Relaxed structures from a DFT study of EtSH adsorbed on Ge(100)-(2×1), with one Cl on each dimer atom

They can include metastable forms and reference structures, such as a clean host or a free molecule. Learned potentials proposed many of the starting structures, and made any amorphous part.

A slab (C2Cl8Ge56H22S), relaxed in r2SCAN+rVV10 with the first 32 atoms held:
89
Lattice="11.3135 0 0 0 11.3135 0 0 0 32" pbc="T T F"
H 3.676 0.848 5.005
H 9.331 0.846 5
H 4.809 1.98 5.005
H 10.467 1.982 5
H 0.846 3.675 5
H 6.505 3.676 5.005
H 1.982 4.811 5
H 7.637 4.809 5.005
H 3.675 6.503 5
H 9.333 6.505 5.005
H 4.811 7.639 5
H 10.465 7.637 5.005
H 0.848 9.333 5.005
H 6.503 9.331 5
H 1.98 10.465 5.005
H 7.639 10.467 5
Ge 2.828 0 5.937
Ge 8.485 0 5.937
Ge 0 2.828 5.937
Ge 5.657 2.828 5.937
Ge 2.828 5.657 5.937
Ge 8.485 5.657 5.937
Ge 0 8.485 5.937
Ge 5.657 8.485 5.937
Ge 1.414 1.414 7.351
Ge 7.071 1.414 7.351
Ge 4.243 4.243 7.351
Ge 9.899 4.243 7.351
Ge 1.414 7.071 7.351
Ge 7.071 7.071 7.351
Ge 4.243 9.899 7.351
Ge 9.899 9.899 7.351
Ge 11.294 0.019 8.758
Ge 2.809 2.847 8.758
Ge 8.505 2.81 8.757
Ge 0.019 5.637 8.756
Ge 5.638 5.675 8.759
Ge 2.849 8.465 8.756
Ge 8.467 8.504 8.759
Ge 5.677 11.293 8.756
Ge 4.244 1.412 10.092
Ge 7.072 4.241 10.095
Ge 9.902 7.07 10.094
Ge 1.417 9.899 10.091
Ge 9.899 1.416 10.243
Ge 1.412 4.242 10.242
Ge 4.241 7.07 10.242
Ge 7.071 9.9 10.243
Ge 2.829 -0.001 11.467
Ge 5.66 2.821 11.466
Ge 8.489 5.655 11.469
Ge 0.008 8.483 11.464
Ge 8.485 0.004 11.696
Ge 0 2.828 11.701
Ge 2.826 5.654 11.696
Ge 5.654 8.487 11.693
Ge 1.478 1.348 13.01
Ge 7.008 1.475 13.018
Ge 4.303 4.171 12.999
Ge 9.834 4.303 13.018
Ge 7.127 7.005 13.001
Ge 1.354 7.132 13.015
Ge 9.968 9.838 12.996
Ge 4.179 9.962 13.009
Ge 9.006 7.968 14.239
Ge 5.134 0.516 14.27
Ge 3.353 2.302 14.264
Ge 7.953 3.357 14.272
Ge 6.165 5.137 14.254
Ge 10.787 6.182 14.266
Ge 2.31 9.005 14.269
Ge 0.524 10.787 14.263
Cl 11.312 0.004 16.279
Cl 2.835 2.834 16.282
Cl 8.458 2.858 16.304
Cl 5.607 5.7 16.253
Cl 11.281 5.69 16.302
Cl 2.836 8.488 16.289
Cl 8.502 8.549 16.256
Cl 5.641 11.284 16.288
H 6.071 8.309 17.663
H 7.895 6.292 18.087
S 5.685 8.225 18.946
C 7.739 6.312 19.166
H 6.992 5.558 19.413
H 8.039 8.451 19.386
H 8.682 6.041 19.649
C 7.294 7.69 19.622
H 7.144 7.714 20.703

A slab (C2Cl8Ge56H22S), relaxed in r2SCAN+rVV10 with the first 32 atoms held:
89
Lattice="11.3135 0 0 0 11.3135 0 0 0 32" pbc="T T F"
H 3.676 0.848 5.005
H 9.331 0.846 5
H 4.809 1.98 5.005
H 10.467 1.982 5
H 0.846 3.675 5
H 6.505 3.676 5.005
H 1.982 4.811 5
H 7.637 4.809 5.005
H 3.675 6.503 5
H 9.333 6.505 5.005
H 4.811 7.639 5
H 10.465 7.637 5.005
H 0.848 9.333 5.005
H 6.503 9.331 5
H 1.98 10.465 5.005
H 7.639 10.467 5
Ge 2.828 0 5.937
Ge 8.485 0 5.937
Ge 0 2.828 5.937
Ge 5.657 2.828 5.937
Ge 2.828 5.657 5.937
Ge 8.485 5.657 5.937
Ge 0 8.485 5.937
Ge 5.657 8.485 5.937
Ge 1.414 1.414 7.351
Ge 7.071 1.414 7.351
Ge 4.243 4.243 7.351
Ge 9.899 4.243 7.351
Ge 1.414 7.071 7.351
Ge 7.071 7.071 7.351
Ge 4.243 9.899 7.351
Ge 9.899 9.899 7.351
Ge 11.294 0.019 8.757
Ge 2.809 2.848 8.757
Ge 8.504 2.809 8.758
Ge 0.019 5.638 8.758
Ge 5.638 5.676 8.757
Ge 2.848 8.466 8.757
Ge 8.466 8.504 8.758
Ge 5.676 11.294 8.758
Ge 4.243 1.415 10.093
Ge 7.071 4.244 10.093
Ge 9.899 7.072 10.095
Ge 1.413 9.899 10.092
Ge 9.9 1.414 10.242
Ge 1.414 4.242 10.242
Ge 4.243 7.07 10.242
Ge 7.072 9.899 10.242
Ge 2.828 0 11.464
Ge 5.657 2.83 11.467
Ge 8.485 5.657 11.469
Ge -0.001 8.486 11.469
Ge 8.487 0 11.697
Ge -0.001 2.829 11.697
Ge 2.828 5.656 11.696
Ge 5.657 8.484 11.695
Ge 1.476 1.351 13.007
Ge 7.009 1.478 13.006
Ge 4.306 4.181 13.01
Ge 9.835 4.306 13.012
Ge 7.134 7.008 13.01
Ge 1.351 7.133 13.008
Ge 9.962 9.837 13.013
Ge 4.179 9.962 13.003
Ge 5.138 0.518 14.256
Ge 3.355 2.3 14.254
Ge 7.96 3.351 14.263
Ge 6.177 5.137 14.266
Ge 10.79 6.181 14.264
Ge 9.005 7.964 14.266
Ge 2.311 9.004 14.259
Ge 0.529 10.787 14.26
Cl 2.845 2.8 16.287
Cl 8.479 2.822 16.284
Cl 0.005 5.66 16.283
Cl 5.652 5.663 16.282
Cl 2.838 8.506 16.284
Cl 8.476 8.49 16.282
Cl 0.031 11.304 16.292
Cl 5.635 11.308 16.283
H 3.005 11.133 17.857
C 3.163 11.09 18.936
H 4.51 1.466 18.979
S 4.41 9.777 19.151
H 2.818 1.87 19.309
H 2.226 10.759 19.385
C 3.6 1.125 19.474
H 3.797 1.075 20.547
H 4.439 9.816 20.494

A slab (C2Cl8Ge56H22S), relaxed in r2SCAN+rVV10 with the first 32 atoms held:
89
Lattice="11.3135 0 0 0 11.3135 0 0 0 32" pbc="T T F"
H 3.676 0.848 5.005
H 9.331 0.846 5
H 4.809 1.98 5.005
H 10.467 1.982 5
H 0.846 3.675 5
H 6.505 3.676 5.005
H 1.982 4.811 5
H 7.637 4.809 5.005
H 3.675 6.503 5
H 9.333 6.505 5.005
H 4.811 7.639 5
H 10.465 7.637 5.005
H 0.848 9.333 5.005
H 6.503 9.331 5
H 1.98 10.465 5.005
H 7.639 10.467 5
Ge 2.828 0 5.937
Ge 8.485 0 5.937
Ge 0 2.828 5.937
Ge 5.657 2.828 5.937
Ge 2.828 5.657 5.937
Ge 8.485 5.657 5.937
Ge 0 8.485 5.937
Ge 5.657 8.485 5.937
Ge 1.414 1.414 7.351
Ge 7.071 1.414 7.351
Ge 4.243 4.243 7.351
Ge 9.899 4.243 7.351
Ge 1.414 7.071 7.351
Ge 7.071 7.071 7.351
Ge 4.243 9.899 7.351
Ge 9.899 9.899 7.351
Ge 11.294 0.019 8.757
Ge 2.809 2.848 8.756
Ge 8.504 2.809 8.758
Ge 0.019 5.638 8.758
Ge 5.638 5.677 8.757
Ge 2.848 8.466 8.758
Ge 8.466 8.504 8.757
Ge 5.677 11.294 8.757
Ge 4.242 1.414 10.091
Ge 7.07 4.243 10.094
Ge 9.9 7.072 10.094
Ge 1.414 9.9 10.093
Ge 9.899 1.413 10.242
Ge 1.415 4.242 10.242
Ge 4.244 7.071 10.243
Ge 7.071 9.898 10.243
Ge 2.831 -0.001 11.465
Ge 5.653 2.83 11.466
Ge 8.484 5.657 11.468
Ge 11.312 8.489 11.468
Ge 0.003 2.825 11.694
Ge 2.83 5.657 11.695
Ge 5.657 8.486 11.699
Ge 8.486 11.311 11.696
Ge 1.478 1.346 13.005
Ge 7.003 1.474 13.002
Ge 4.302 4.178 13.012
Ge 9.841 4.305 13.005
Ge 7.135 7.008 13.012
Ge 1.354 7.138 13.003
Ge 9.963 9.838 13.015
Ge 4.179 9.963 13.01
Ge 7.961 3.349 14.246
Ge 5.131 0.525 14.264
Ge 3.343 2.307 14.267
Ge 6.179 5.132 14.262
Ge 10.798 6.179 14.254
Ge 9.012 7.959 14.264
Ge 2.304 9.009 14.263
Ge 0.522 10.794 14.269
Cl 0.027 0.046 16.283
Cl 5.66 0 16.282
Cl 2.811 2.837 16.283
Cl 8.467 2.804 16.272
Cl 0.022 5.64 16.268
Cl 5.681 5.636 16.293
Cl 2.829 8.477 16.279
Cl 8.507 8.466 16.293
H 11.035 2.981 17.523
H 9.292 4.869 18.378
S 0.14 2.741 18.776
H 9.113 2.524 19.286
C 9.501 4.654 19.426
C 9.901 3.202 19.614
H 10.296 5.324 19.755
H 8.598 4.874 20.001
H 10.096 2.982 20.665

The free adsorbate (C2H6S), relaxed in r2SCAN+rVV10:
9
C2H6S
C -0.419 0.858 0.156
C -0.019 -0.593 0.345
S 1.532 -1.051 -0.493
H -1.323 1.079 0.728
H 0.374 1.528 0.488
H -0.624 1.074 -0.893
H 0.177 -0.812 1.396
H -0.808 -1.271 0.018
H 1.11 -0.812 -1.745
